Relaxed surfaces of KSc12Mg12B42 (P-62m)

Miller indices refer to the conventional cell with roughly a = 5.4 Å, c = 31.3 Å. A slab's termination, or an adsorbate's site, needn't be the most stable one. Unless it was free, the lattice is the bulk crystal's, which may come from another functional.

A (20-21) slab (210 B, 5 K, 60 Mg and 60 Sc atoms), relaxed in r2SCAN+rVV10 with the first 128 atoms held:
335
Lattice="5.4033 0 0 2.7016 62.7411 0 0 0 28.2648" pbc="T T F"
Mg 4.501 11.546 11.927
Sc 1.801 32.505 11.933
Sc 4.503 53.306 11.925
B 3.602 34.21 12.061
B 5.403 34.21 12.061
B 2.702 55.036 12.054
B 6.304 55.036 12.054
Mg 1.801 35.976 12.193
Mg 4.503 56.798 12.186
B 3.602 37.738 12.325
B 5.403 37.738 12.325
B 2.702 58.564 12.318
B 6.304 58.564 12.318
Mg 4.501 18.487 12.446
Sc 4.503 60.269 12.446
Sc 1.801 39.467 12.454
B 0.9 20.162 12.575
B 2.702 20.161 12.574
B 3.602 41.183 12.582
B 5.403 41.184 12.582
B 2.702 62.043 12.578
B 6.304 62.043 12.578
Sc 1.801 1.076 12.711
Sc 4.503 21.878 12.702
Mg 7.203 42.858 12.71
B 3.602 2.781 12.838
B 5.403 2.781 12.838
B 2.702 23.607 12.832
B 6.304 23.607 12.832
Mg 1.801 4.547 12.97
Mg 4.503 25.369 12.964
B 3.602 6.309 13.102
B 5.403 6.31 13.102
B 2.702 27.135 13.096
B 6.304 27.135 13.096
Sc 1.801 8.039 13.232
Sc 4.503 28.84 13.223
Mg 7.203 49.799 13.229
B 3.603 9.755 13.36
B 5.403 9.752 13.36
B 2.702 30.614 13.356
B 6.304 30.614 13.356
B 3.602 51.474 13.352
B 5.403 51.473 13.352
Mg 1.804 11.43 13.485
Sc 4.503 32.388 13.489
Sc 7.204 53.19 13.48
B 2.702 34.094 13.616
B 6.304 34.094 13.616
B 3.602 54.919 13.61
B 5.403 54.92 13.61
K 5.403 14.9 13.745
Mg 4.503 35.859 13.748
Mg 7.204 56.682 13.741
B 2.702 37.622 13.88
B 6.304 37.622 13.88
B 3.602 58.447 13.873
B 5.403 58.447 13.873
Mg 1.804 18.37 14.004
Sc 4.503 39.351 14.009
Sc 7.204 60.153 14.001
B 3.603 20.045 14.13
B 5.403 20.048 14.13
B 2.702 41.068 14.138
B 6.304 41.067 14.138
B 3.602 61.927 14.134
B 5.403 61.927 14.134
Sc 4.503 0.96 14.266
Sc 1.801 21.761 14.258
Mg 4.501 42.742 14.26
B 0.901 2.665 14.394
B 2.702 2.665 14.394
B 3.602 23.491 14.387
B 5.403 23.49 14.387
Mg 4.503 4.431 14.526
Mg 1.801 25.253 14.519
B 0.901 6.193 14.658
B 2.702 6.193 14.658
B 3.602 27.019 14.651
B 5.403 27.019 14.651
Sc 4.503 7.922 14.787
Sc 1.801 28.724 14.779
Mg 4.501 49.683 14.78
B 0.9 9.638 14.915
B 2.702 9.639 14.916
B 3.602 30.498 14.911
B 5.403 30.498 14.911
B 2.702 51.357 14.907
B 6.304 51.358 14.908
Mg 4.501 11.313 15.043
Sc 1.801 32.272 15.044
Sc 4.503 53.074 15.036
B 3.602 33.977 15.172
B 5.403 33.978 15.172
B 2.702 54.803 15.165
B 6.304 54.803 15.165
Mg 1.801 35.743 15.304
Mg 4.503 56.565 15.297
B 3.602 37.505 15.435
B 5.403 37.506 15.436
B 2.702 58.331 15.429
B 6.304 58.331 15.429
Mg 4.501 18.254 15.562
Sc 1.801 39.235 15.565
Sc 4.503 60.036 15.556
B 0.9 19.929 15.685
B 2.702 19.928 15.685
B 5.403 40.948 15.693
B 3.603 40.951 15.693
B 2.702 61.81 15.689
B 6.304 61.81 15.689
Sc 1.801 0.843 15.822
Sc 4.503 21.645 15.814
Mg 7.207 42.626 15.818
B 3.602 2.549 15.949
B 5.403 2.549 15.949
B 2.702 23.374 15.943
B 6.304 23.374 15.943
Mg 1.801 4.314 16.081
Mg 4.503 25.137 16.075
K 5.403 46.096 16.078
B 3.602 6.077 16.213
B 5.403 6.077 16.213
B 2.702 26.902 16.207
B 6.304 26.902 16.207
Sc 1.801 7.806 16.342
Sc 4.503 28.608 16.334
Mg 7.207 49.566 16.338
Mg 1.807 19.137 7.557
B 3.7 20.393 8.044
B 5.31 20.39 8.043
Sc 1.803 22.275 7.963
Mg 1.801 25.72 8.243
Mg 4.501 50.523 8.261
B 3.714 23.981 8.359
B 5.293 23.982 8.358
Sc 1.801 29.19 8.436
B 3.711 27.425 8.611
B 5.295 27.425 8.611
Sc 1.801 32.76 8.703
Sc 4.502 53.612 8.722
B 3.691 30.956 8.819
B 5.315 30.956 8.819
B 2.608 51.72 8.81
B 6.397 51.718 8.81
Mg 1.801 36.219 9.018
Mg 4.503 57.027 9.011
B 3.711 34.477 9.134
B 5.295 34.477 9.134
B 2.592 55.283 9.13
B 6.413 55.283 9.129
Sc 4.503 60.486 9.231
Sc 1.802 39.669 9.258
Mg 7.208 42.85 9.344
Mg 4.503 18.634 9.36
B 3.713 37.922 9.394
B 5.293 37.921 9.393
B 2.591 58.729 9.383
B 6.414 58.729 9.383
Sc 1.801 1.338 9.501
B 0.925 20.425 9.458
B 2.68 20.43 9.458
Sc 4.504 22.068 9.609
B 3.701 41.513 9.623
B 5.309 41.513 9.622
B 6.398 62.265 9.599
B 8.011 62.265 9.599
B 2.687 23.821 9.713
B 6.319 23.821 9.713
Mg 1.8 4.792 9.797
B 3.713 3.053 9.911
B 5.293 3.053 9.912
K 3.142 15.032 9.883
Mg 4.503 25.599 9.908
Sc 1.797 8.215 10.012
B 2.684 27.383 9.964
B 6.322 27.383 9.964
Mg 1.782 11.407 10.101
Sc 4.503 29.114 10.144
Mg 7.207 49.979 10.141
B 3.71 6.491 10.171
B 5.294 6.492 10.171
B 2.679 30.853 10.212
B 6.326 30.853 10.212
B 3.627 51.732 10.227
B 5.378 51.73 10.226
B 3.693 10.033 10.379
B 5.303 10.025 10.379
Sc 4.503 32.581 10.404
Sc 7.204 53.384 10.388
B 2.682 34.317 10.479
B 6.323 34.317 10.479
B 3.62 55.133 10.485
B 5.385 55.133 10.485
Mg 4.503 36.091 10.687
Mg 7.204 56.905 10.677
B 3.621 58.692 10.742
B 5.385 58.692 10.742
Mg 1.799 18.599 10.85
B 2.684 37.877 10.757
B 6.322 37.877 10.757
Sc 4.503 39.62 10.919
Sc 7.204 60.42 10.915
B 3.608 20.275 11.032
B 5.398 20.273 11.033
B 2.678 41.27 11.011
B 6.33 41.273 11.011
B 3.625 62.162 10.984
B 5.381 62.162 10.984
Sc 1.801 22.009 11.145
Sc 4.503 1.154 11.175
Mg 4.51 43.072 11.18
B 0.919 2.887 11.261
B 2.683 2.887 11.261
B 3.617 23.718 11.288
B 5.389 23.718 11.288
Mg 1.801 25.49 11.419
Mg 4.502 4.662 11.464
B 0.919 6.44 11.534
B 2.681 6.44 11.534
B 3.614 27.259 11.552
B 5.391 27.258 11.552
K 2.348 46.41 11.631
Mg 4.504 49.911 11.627
Sc 4.5 8.169 11.706
Sc 1.801 28.966 11.652
B 0.923 9.84 11.776
B 2.673 9.842 11.776
B 3.601 30.732 11.81
B 5.405 30.732 11.81
B 2.695 51.596 11.806
B 6.311 51.593 11.806
B 3.61 9.523 16.463
B 5.396 9.523 16.462
B 2.703 30.381 16.457
B 6.302 30.381 16.457
B 3.629 51.273 16.489
B 5.377 51.276 16.489
Mg 1.799 11.188 16.634
Sc 4.503 32.146 16.615
Sc 7.205 52.935 16.564
B 2.69 33.854 16.715
B 6.316 33.854 16.715
B 3.621 54.672 16.732
B 5.384 54.672 16.732
Mg 4.503 35.623 16.848
Mg 7.204 56.45 16.803
B 2.687 37.395 16.98
B 6.318 37.395 16.98
B 3.621 58.226 17.007
B 5.385 58.226 17.007
Mg 1.785 18.066 17.059
Sc 4.502 39.11 17.124
Sc 7.204 59.959 17.092
B 2.695 40.837 17.235
B 6.31 40.834 17.234
B 3.626 19.839 17.256
B 5.379 19.839 17.256
Sc 1.802 21.492 17.349
B 3.625 61.692 17.283
B 5.381 61.692 17.283
Sc 4.503 0.693 17.352
Mg 4.505 42.502 17.408
B 0.919 2.42 17.525
B 2.683 2.42 17.525
B 3.62 23.233 17.51
B 5.386 23.233 17.51
Mg 4.503 4.208 17.59
Mg 1.801 25.021 17.581
B 0.92 5.979 17.785
B 2.683 5.98 17.785
B 3.622 26.795 17.789
B 5.384 26.795 17.789
Sc 4.504 7.725 17.877
Sc 1.801 28.531 17.864
B 2.611 51.076 17.894
B 6.397 51.075 17.894
B 0.926 9.379 18.041
B 2.679 9.375 18.04
K 2.714 14.625 17.977
Mg 4.509 11.157 18.148
B 3.625 30.259 18.055
B 5.381 30.259 18.055
Sc 1.801 31.999 18.123
B 2.593 54.621 18.095
B 6.413 54.621 18.095
Mg 4.504 49.754 18.212
B 3.62 33.73 18.303
B 5.386 33.73 18.303
Sc 4.503 52.902 18.256
Mg 1.801 35.514 18.359
B 2.591 58.06 18.356
B 6.414 58.06 18.356
Mg 4.503 56.322 18.471
B 0.996 19.596 18.644
B 2.604 19.588 18.641
B 3.616 37.293 18.553
B 5.389 37.293 18.553
Sc 1.801 39.052 18.663
B 6.398 61.588 18.669
B 8.011 61.588 18.669
B 3.625 40.694 18.811
B 5.379 40.691 18.811
Sc 4.503 59.775 18.767
B 3.713 2.384 18.884
B 5.293 2.384 18.884
Mg 4.509 18.247 18.912
B 1.012 23.189 18.875
B 2.591 23.19 18.875
Mg 7.197 42.481 18.889
Sc 1.801 0.627 19.035
Sc 4.504 21.443 19.008
B 3.712 5.83 19.139
B 5.294 5.829 19.139
B 2.593 26.635 19.134
B 6.413 26.635 19.134
Mg 4.503 24.893 19.249
Mg 1.801 4.088 19.255
B 3.7 9.389 19.45
B 2.613 30.156 19.449
B 6.392 30.156 19.448
Sc 1.803 7.518 19.547
B 5.311 9.39 19.451
Sc 4.503 28.353 19.564
B 2.593 33.688 19.656
B 6.412 33.688 19.656
Sc 4.503 31.922 19.832
Mg 1.806 10.665 19.936
B 2.591 37.133 19.908
B 6.415 37.133 19.908
Mg 4.503 35.392 20.024
B 2.606 40.734 20.227
B 6.398 40.731 20.227
Sc 4.503 38.828 20.303
Mg 4.503 41.907 20.784

A (20-21) slab (210 B, 5 K, 60 Mg and 60 Sc atoms), relaxed in r2SCAN+rVV10 with the first 167 atoms held:
335
Lattice="5.4033 0 0 2.7016 62.7411 0 0 0 29.8151" pbc="T T F"
B 3.602 55.152 12.049
B 5.403 55.152 12.049
B 2.702 34.327 12.056
B 6.304 34.326 12.056
Mg 4.503 36.092 12.188
Mg 7.204 56.914 12.181
B 2.702 37.855 12.319
B 6.304 37.854 12.319
B 3.602 58.68 12.313
B 5.403 58.68 12.313
Mg 1.8 18.603 12.446
Sc 4.503 39.584 12.449
Sc 7.204 60.385 12.44
B 3.602 20.278 12.569
B 5.403 20.277 12.569
B 2.702 41.297 12.577
B 6.304 41.3 12.577
B 3.602 62.159 12.573
B 5.403 62.159 12.573
Sc 4.503 1.192 12.706
Sc 1.801 21.994 12.698
Mg 4.506 42.975 12.702
B 0.901 2.898 12.833
B 2.702 2.898 12.833
B 3.602 23.723 12.827
B 5.403 23.723 12.827
Mg 4.503 4.663 12.965
Mg 1.801 25.486 12.959
K 2.702 46.445 12.962
B 0.901 6.426 13.097
B 2.702 6.426 13.097
B 3.602 27.251 13.091
B 5.403 27.251 13.091
Sc 4.503 8.155 13.226
Sc 1.801 28.957 13.218
Mg 4.506 49.915 13.221
B 2.702 51.593 13.347
B 6.304 51.59 13.347
B 0.9 9.871 13.355
B 2.702 9.872 13.355
B 3.602 30.731 13.351
B 5.403 30.731 13.351
Mg 4.501 11.546 13.478
Sc 1.801 32.505 13.483
Sc 4.503 53.306 13.475
B 3.602 34.21 13.611
B 5.403 34.21 13.611
B 2.702 55.036 13.604
B 6.304 55.036 13.604
Mg 1.801 35.976 13.743
Mg 4.503 56.798 13.736
B 3.602 37.738 13.875
B 5.403 37.738 13.875
B 2.702 58.564 13.868
B 6.304 58.564 13.868
Mg 4.501 18.487 13.997
Sc 1.801 39.467 14.004
Sc 4.503 60.269 13.996
B 0.9 20.162 14.125
B 2.702 20.161 14.124
B 3.602 41.183 14.132
B 5.403 41.184 14.133
B 2.702 62.043 14.129
B 6.304 62.043 14.129
Sc 1.801 1.076 14.261
Sc 4.503 21.878 14.253
Mg 7.203 42.858 14.26
B 3.602 2.781 14.389
B 5.403 2.781 14.389
B 2.702 23.607 14.382
B 6.304 23.607 14.382
Mg 1.801 4.547 14.521
Mg 4.503 25.369 14.514
B 2.702 27.135 14.646
B 6.304 27.135 14.646
B 3.602 6.309 14.653
B 5.403 6.31 14.653
Sc 1.801 8.039 14.782
Sc 4.503 28.84 14.774
Mg 7.203 49.799 14.78
B 3.603 9.755 14.91
B 5.403 9.752 14.91
B 2.702 30.614 14.906
B 6.304 30.614 14.906
B 3.602 51.474 14.902
B 5.403 51.473 14.902
Mg 1.804 11.43 15.036
Sc 4.503 32.388 15.039
Sc 7.204 53.19 15.031
B 2.702 34.094 15.166
B 6.304 34.094 15.166
B 3.602 54.919 15.16
B 5.403 54.92 15.16
K 5.403 14.9 15.295
Mg 4.503 35.859 15.298
Mg 7.204 56.682 15.292
B 2.702 37.622 15.43
B 6.304 37.622 15.43
B 3.602 58.447 15.424
B 5.403 58.447 15.424
Mg 1.804 18.37 15.555
Sc 4.503 39.351 15.559
Sc 7.204 60.153 15.551
B 3.603 20.045 15.68
B 5.403 20.048 15.68
B 2.702 41.068 15.688
B 6.304 41.067 15.688
B 3.602 61.927 15.684
B 5.403 61.927 15.684
Sc 4.503 0.96 15.817
Sc 1.801 21.761 15.808
Mg 4.501 42.742 15.811
B 0.901 2.665 15.944
B 2.702 2.665 15.944
B 3.602 23.491 15.938
B 5.403 23.49 15.938
Mg 4.503 4.431 16.076
Mg 1.801 25.253 16.069
B 0.901 6.193 16.208
B 2.702 6.193 16.208
B 3.602 27.019 16.201
B 5.403 27.019 16.201
Sc 4.503 7.922 16.338
Sc 1.801 28.724 16.329
Mg 4.501 49.683 16.33
B 0.9 9.638 16.465
B 2.702 9.639 16.466
B 3.602 30.498 16.462
B 5.403 30.498 16.462
B 2.702 51.357 16.458
B 6.304 51.358 16.458
Mg 4.501 11.313 16.594
Sc 1.801 32.272 16.594
Sc 4.503 53.074 16.586
B 3.602 33.977 16.722
B 5.403 33.978 16.722
B 2.702 54.803 16.715
B 6.304 54.803 16.715
Mg 4.503 56.565 16.847
Mg 1.801 35.743 16.854
B 3.602 37.505 16.986
B 5.403 37.506 16.986
B 2.702 58.331 16.979
B 6.304 58.331 16.979
Mg 4.501 18.254 17.113
Sc 1.801 39.235 17.115
Sc 4.503 60.036 17.107
B 0.9 19.929 17.235
B 2.702 19.928 17.235
B 5.403 40.948 17.243
B 3.603 40.951 17.243
B 2.702 61.81 17.239
B 6.304 61.81 17.239
Sc 1.801 0.843 17.372
Sc 4.503 21.645 17.364
Mg 7.207 42.626 17.369
B 3.602 2.549 17.5
B 5.403 2.549 17.5
B 2.702 23.374 17.493
B 6.304 23.374 17.493
Mg 1.801 4.314 17.632
Mg 4.503 25.137 17.625
K 5.403 46.096 17.628
B 3.602 6.077 17.764
B 5.403 6.077 17.764
B 2.702 26.902 17.757
B 6.304 26.902 17.757
Mg 4.502 19.296 7.501
B 0.997 20.485 8.04
B 2.607 20.49 8.039
Sc 4.502 22.39 7.958
Mg 4.503 25.829 8.245
B 2.59 24.083 8.353
B 6.415 24.083 8.353
Sc 4.503 29.295 8.436
B 2.592 27.534 8.605
B 6.413 27.533 8.605
Sc 4.503 32.879 8.701
B 2.612 31.07 8.812
B 6.394 31.07 8.812
Mg 4.503 36.336 9.019
B 2.592 34.594 9.127
B 6.414 34.594 9.127
Sc 4.502 39.774 9.25
Mg 4.5 42.901 9.264
Mg 1.812 18.736 9.38
B 2.59 38.044 9.391
B 6.415 38.044 9.391
B 3.627 20.532 9.452
B 5.38 20.528 9.451
Sc 1.801 22.171 9.607
B 2.606 41.633 9.609
B 6.399 41.636 9.61
B 3.616 23.929 9.704
B 5.389 23.929 9.704
Mg 4.5 50.505 9.834
Mg 1.801 25.705 9.899
B 3.619 27.494 9.962
B 5.387 27.494 9.962
Sc 1.801 29.226 10.131
B 3.624 30.965 10.203
B 5.381 30.965 10.203
Sc 4.502 53.622 10.294
Sc 1.801 32.698 10.391
B 2.605 51.706 10.364
B 6.399 51.703 10.363
B 3.62 34.433 10.474
B 5.385 34.433 10.474
Mg 4.503 57.044 10.558
Mg 1.801 36.21 10.679
B 2.59 55.287 10.678
B 6.416 55.287 10.678
B 3.618 37.996 10.751
B 5.387 37.996 10.751
Sc 4.503 60.484 10.786
Mg 4.504 18.726 10.853
Sc 1.801 39.744 10.918
B 2.597 58.73 10.927
B 6.409 58.73 10.927
B 0.907 20.389 11.03
B 2.697 20.394 11.03
B 3.627 41.394 11.005
B 5.378 41.399 11.005
Sc 1.801 1.34 11.054
Sc 4.503 22.117 11.139
K 3.54 15.058 11.241
Mg 7.209 43.155 11.195
B 6.395 62.265 11.164
B 8.014 62.265 11.164
Mg 1.801 4.779 11.34
B 2.689 23.829 11.282
B 6.317 23.829 11.282
Mg 4.503 25.598 11.417
B 3.707 3.054 11.456
B 5.298 3.054 11.456
B 2.687 27.369 11.544
B 6.318 27.369 11.544
Sc 1.8 8.213 11.592
Sc 4.503 29.081 11.65
B 3.711 6.48 11.71
B 5.294 6.481 11.71
Mg 1.787 11.418 11.664
Mg 7.207 49.953 11.694
B 2.701 30.846 11.806
B 6.305 30.846 11.806
B 3.628 51.734 11.775
B 5.377 51.729 11.774
B 5.306 10.045 11.935
B 3.696 10.052 11.934
Sc 4.503 32.613 11.913
Sc 7.204 53.375 11.94
Sc 1.801 7.849 17.869
Sc 4.503 28.616 17.9
B 3.697 51.181 17.88
B 5.309 51.178 17.88
B 3.627 9.499 18.038
B 5.376 9.498 18.038
B 2.701 30.383 18.007
B 6.305 30.383 18.007
Mg 1.784 11.307 18.131
B 3.711 54.749 18.102
B 5.294 54.748 18.101
Sc 4.503 32.148 18.163
Mg 7.21 49.832 18.155
Sc 7.205 53.013 18.221
B 2.687 33.859 18.269
B 6.318 33.859 18.269
Mg 4.503 35.63 18.395
B 3.707 58.175 18.356
B 5.298 58.175 18.356
B 2.689 37.399 18.531
B 6.316 37.399 18.531
Mg 7.204 56.45 18.472
Mg 1.783 18.033 18.622
B 3.693 61.705 18.649
B 5.312 61.705 18.649
Sc 4.502 39.115 18.673
B 3.626 19.833 18.806
B 5.378 19.833 18.805
B 2.696 40.837 18.782
B 6.309 40.832 18.782
Sc 7.204 59.888 18.758
B 1.006 2.499 18.885
B 2.597 2.499 18.885
Sc 1.801 21.49 18.891
Sc 4.503 0.744 19.027
Mg 4.505 42.507 18.951
B 1.012 5.943 19.135
B 2.59 5.942 19.135
B 3.619 23.231 19.063
B 5.387 23.232 19.063
Mg 1.801 25.018 19.134
K 3.699 14.613 19.194
Mg 4.503 4.186 19.255
B 3.62 26.796 19.338
B 5.385 26.796 19.338
B 0.997 9.522 19.439
B 2.601 9.529 19.437
Sc 1.801 28.531 19.422
Sc 4.504 7.609 19.517
B 3.624 30.264 19.61
B 5.382 30.264 19.61
Sc 1.801 32.003 19.681
B 3.619 33.735 19.851
B 5.386 33.735 19.851
Mg 1.801 35.523 19.914
Mg 4.505 10.766 19.958
B 3.616 37.302 20.107
B 5.39 37.301 20.107
B 0.996 19.594 20.19
B 2.602 19.587 20.187
Sc 1.801 39.06 20.207
B 1.012 23.182 20.423
B 2.59 23.183 20.423
B 3.625 40.706 20.361
B 5.379 40.703 20.36
Mg 7.196 42.483 20.421
Mg 4.505 18.276 20.503
Sc 4.504 21.445 20.558
B 2.592 26.633 20.685
B 6.414 26.634 20.685
Mg 4.503 24.89 20.792
B 2.612 30.16 21
B 6.394 30.16 21
Sc 4.503 28.349 21.111
B 2.592 33.695 21.207
B 6.413 33.695 21.207
Sc 4.503 31.934 21.376
B 2.59 37.146 21.459
B 6.416 37.146 21.459
Mg 4.503 35.4 21.569
B 2.605 40.746 21.775
B 6.398 40.743 21.776
Sc 4.503 38.832 21.853
Mg 4.503 41.898 22.349

A (11-20) slab (168 B, 4 K, 48 Mg and 48 Sc atoms), relaxed in r2SCAN+rVV10 with the first 134 atoms held:
268
Lattice="9.3588 0 0 0 31.2832 0 0 0 27.2671" pbc="T T F"
B 0 0 11.382
B 3.12 0 11.382
B 6.239 0 11.382
B 0 3.489 11.382
B 3.12 3.489 11.382
B 6.239 3.489 11.382
B 0 7.027 11.382
B 3.12 7.027 11.382
B 6.239 7.027 11.382
B 0 10.482 11.383
B 3.12 10.482 11.382
B 6.239 10.482 11.382
B 0 20.801 11.383
B 3.12 20.801 11.382
B 6.239 20.801 11.382
B 0 24.256 11.382
B 3.12 24.256 11.382
B 6.239 24.256 11.382
B 0 27.794 11.382
B 3.12 27.794 11.382
B 6.239 27.794 11.382
Sc 1.56 1.779 12.283
Sc 4.679 1.779 12.283
Sc 7.799 1.779 12.283
Mg 1.56 5.26 12.283
Mg 4.679 5.26 12.283
Mg 7.799 5.26 12.283
Sc 1.56 8.761 12.283
Sc 4.679 8.761 12.283
Sc 7.799 8.761 12.283
Mg 1.562 12.161 12.281
Mg 4.679 12.161 12.286
Mg 7.796 12.161 12.281
Mg 1.562 19.122 12.281
Mg 4.679 19.122 12.286
Mg 7.796 19.122 12.281
Sc 1.56 22.522 12.283
Sc 4.679 22.522 12.283
Sc 7.799 22.522 12.283
Mg 1.56 26.024 12.283
Mg 4.679 26.024 12.283
Mg 7.799 26.024 12.283
Sc 1.56 29.504 12.283
Sc 4.679 29.504 12.283
Sc 7.799 29.504 12.283
B 0 0 13.183
B 3.12 0 13.183
B 6.239 0 13.183
B 0 3.489 13.183
B 3.12 3.489 13.183
B 6.239 3.489 13.183
B 0 7.027 13.183
B 3.12 7.027 13.183
B 6.239 7.027 13.183
B 0 10.479 13.183
B 3.12 10.483 13.183
B 6.239 10.483 13.183
K 0 15.642 13.183
B 0 20.804 13.183
B 3.12 20.8 13.183
B 6.239 20.8 13.183
B 0 24.256 13.183
B 3.12 24.256 13.183
B 6.239 24.256 13.183
B 0 27.794 13.183
B 3.12 27.794 13.183
B 6.239 27.794 13.183
B 1.56 0 14.084
B 4.679 0 14.084
B 7.799 0 14.084
B 1.56 3.489 14.084
B 4.679 3.489 14.084
B 7.799 3.489 14.084
B 1.56 7.027 14.084
B 4.679 7.027 14.084
B 7.799 7.027 14.084
B 1.559 10.482 14.084
B 4.679 10.482 14.084
B 7.799 10.482 14.084
B 1.559 20.801 14.084
B 4.679 20.801 14.084
B 7.799 20.801 14.084
B 1.56 24.256 14.084
B 4.679 24.256 14.084
B 7.799 24.256 14.084
B 1.56 27.794 14.084
B 4.679 27.794 14.084
B 7.799 27.794 14.084
Sc 0 1.779 14.984
Sc 3.12 1.779 14.984
Sc 6.239 1.779 14.984
Mg 0 5.26 14.984
Mg 3.12 5.26 14.984
Mg 6.239 5.26 14.984
Sc 0 8.761 14.985
Sc 3.119 8.761 14.984
Sc 6.239 8.761 14.984
Mg 0 12.161 14.987
Mg 3.117 12.161 14.983
Mg 6.242 12.161 14.983
Mg 0 19.122 14.987
Mg 3.117 19.122 14.983
Mg 6.242 19.122 14.983
Sc 0 22.522 14.985
Sc 3.119 22.522 14.984
Sc 6.239 22.522 14.984
Mg 0 26.024 14.984
Mg 3.12 26.024 14.984
Mg 6.239 26.024 14.984
Sc 0 29.504 14.984
Sc 3.12 29.504 14.984
Sc 6.239 29.504 14.984
B 1.56 0 15.885
B 4.679 0 15.885
B 7.799 0 15.885
B 1.56 3.489 15.885
B 4.679 3.489 15.885
B 7.799 3.489 15.885
B 1.56 7.027 15.885
B 4.679 7.027 15.885
B 7.799 7.027 15.885
B 1.56 10.483 15.885
B 4.679 10.479 15.885
B 7.799 10.483 15.885
K 4.679 15.642 15.885
B 1.56 20.8 15.885
B 4.679 20.804 15.885
B 7.799 20.8 15.885
B 1.56 24.256 15.885
B 4.679 24.256 15.885
B 7.799 24.256 15.885
B 1.56 27.794 15.885
B 4.679 27.794 15.885
B 7.799 27.794 15.885
B 0 10.694 8.226
B 3.12 10.669 8.213
B 6.239 10.669 8.213
B 0 20.59 8.226
B 3.12 20.614 8.213
B 6.239 20.614 8.213
B 1.561 10.631 8.63
B 4.679 10.611 8.623
B 7.798 10.631 8.63
B 1.561 20.652 8.63
B 4.679 20.672 8.623
B 7.798 20.652 8.63
Sc 0 1.791 9.621
Sc 3.12 1.792 9.621
Sc 6.239 1.792 9.621
Sc 0 8.639 9.56
Sc 3.12 8.633 9.562
Sc 6.239 8.633 9.562
Sc 0 22.644 9.56
Sc 3.12 22.65 9.562
Sc 6.239 22.65 9.562
Sc 0 29.492 9.621
Sc 3.12 29.491 9.621
Sc 6.239 29.491 9.621
Mg 0 5.24 9.661
Mg 3.12 5.24 9.661
Mg 6.239 5.24 9.661
Mg 0 12.423 9.75
Mg 3.13 12.395 9.728
Mg 6.229 12.395 9.728
Mg 0 18.86 9.75
Mg 3.13 18.888 9.728
Mg 6.229 18.888 9.728
Mg 0 26.043 9.661
Mg 3.12 26.043 9.661
Mg 6.239 26.043 9.661
B 1.56 0 10.511
B 4.679 0 10.511
B 7.799 0 10.511
B 1.56 3.447 10.523
B 4.679 3.446 10.523
B 7.799 3.447 10.523
B 1.559 7.047 10.535
B 4.679 7.046 10.536
B 7.8 7.047 10.535
B 1.56 10.475 10.506
B 4.679 10.465 10.504
B 7.799 10.475 10.506
B 1.56 20.808 10.506
B 4.679 20.818 10.504
B 7.799 20.808 10.506
B 1.559 24.236 10.535
B 4.679 24.237 10.536
B 7.8 24.236 10.535
B 1.56 27.836 10.523
B 4.679 27.837 10.523
B 7.799 27.836 10.523
K 4.679 15.642 11.31
B 0 10.48 16.727
B 3.121 10.484 16.728
B 6.238 10.484 16.728
B 0 20.803 16.727
B 3.121 20.799 16.728
B 6.238 20.799 16.728
B 0 0 16.782
B 3.12 0 16.782
B 6.239 0 16.782
B 0 3.508 16.764
B 3.12 3.509 16.764
B 6.239 3.509 16.764
B 0 7.094 16.772
B 3.12 7.095 16.772
B 6.239 7.095 16.772
B 0 24.189 16.772
B 3.12 24.188 16.772
B 6.239 24.188 16.772
B 0 27.775 16.764
B 3.12 27.775 16.764
B 6.239 27.775 16.764
Mg 1.56 5.311 17.574
Mg 4.679 5.311 17.574
Mg 7.799 5.311 17.574
Mg 1.56 25.972 17.574
Mg 4.679 25.972 17.574
Mg 7.799 25.972 17.574
Sc 1.56 1.77 17.654
Sc 4.679 1.77 17.654
Sc 7.799 1.77 17.654
Sc 1.56 8.936 17.691
Sc 4.679 8.936 17.691
Sc 7.799 8.936 17.691
Mg 1.565 12.129 17.694
Mg 4.679 12.137 17.689
Mg 7.794 12.129 17.694
K 0 15.642 17.742
Mg 4.679 19.146 17.689
Mg 1.565 19.154 17.694
Mg 7.794 19.154 17.694
Sc 1.56 22.347 17.691
Sc 4.679 22.347 17.691
Sc 7.799 22.347 17.691
Sc 1.56 29.514 17.654
Sc 4.679 29.513 17.654
Sc 7.799 29.514 17.654
B 0 0 18.693
B 3.12 0 18.693
B 6.239 0 18.693
B 0 3.584 18.656
B 3.12 3.584 18.656
B 6.239 3.584 18.656
B 0 7.101 18.676
B 3.12 7.1 18.675
B 6.239 7.1 18.675
B 0 24.182 18.676
B 3.12 24.183 18.675
B 6.239 24.183 18.675
B 0 27.699 18.656
B 3.12 27.699 18.656
B 6.239 27.699 18.656
B 1.56 3.643 19.117
B 4.679 3.643 19.117
B 7.799 3.643 19.117
B 1.56 7.033 19.116
B 4.679 7.033 19.116
B 7.799 7.033 19.116
B 1.56 24.25 19.116
B 7.799 24.25 19.116
B 4.679 24.25 19.116
B 1.56 27.64 19.117
B 4.679 27.64 19.117
B 7.799 27.64 19.117
B 1.56 0 19.181
B 4.679 0 19.181
B 7.799 0 19.181
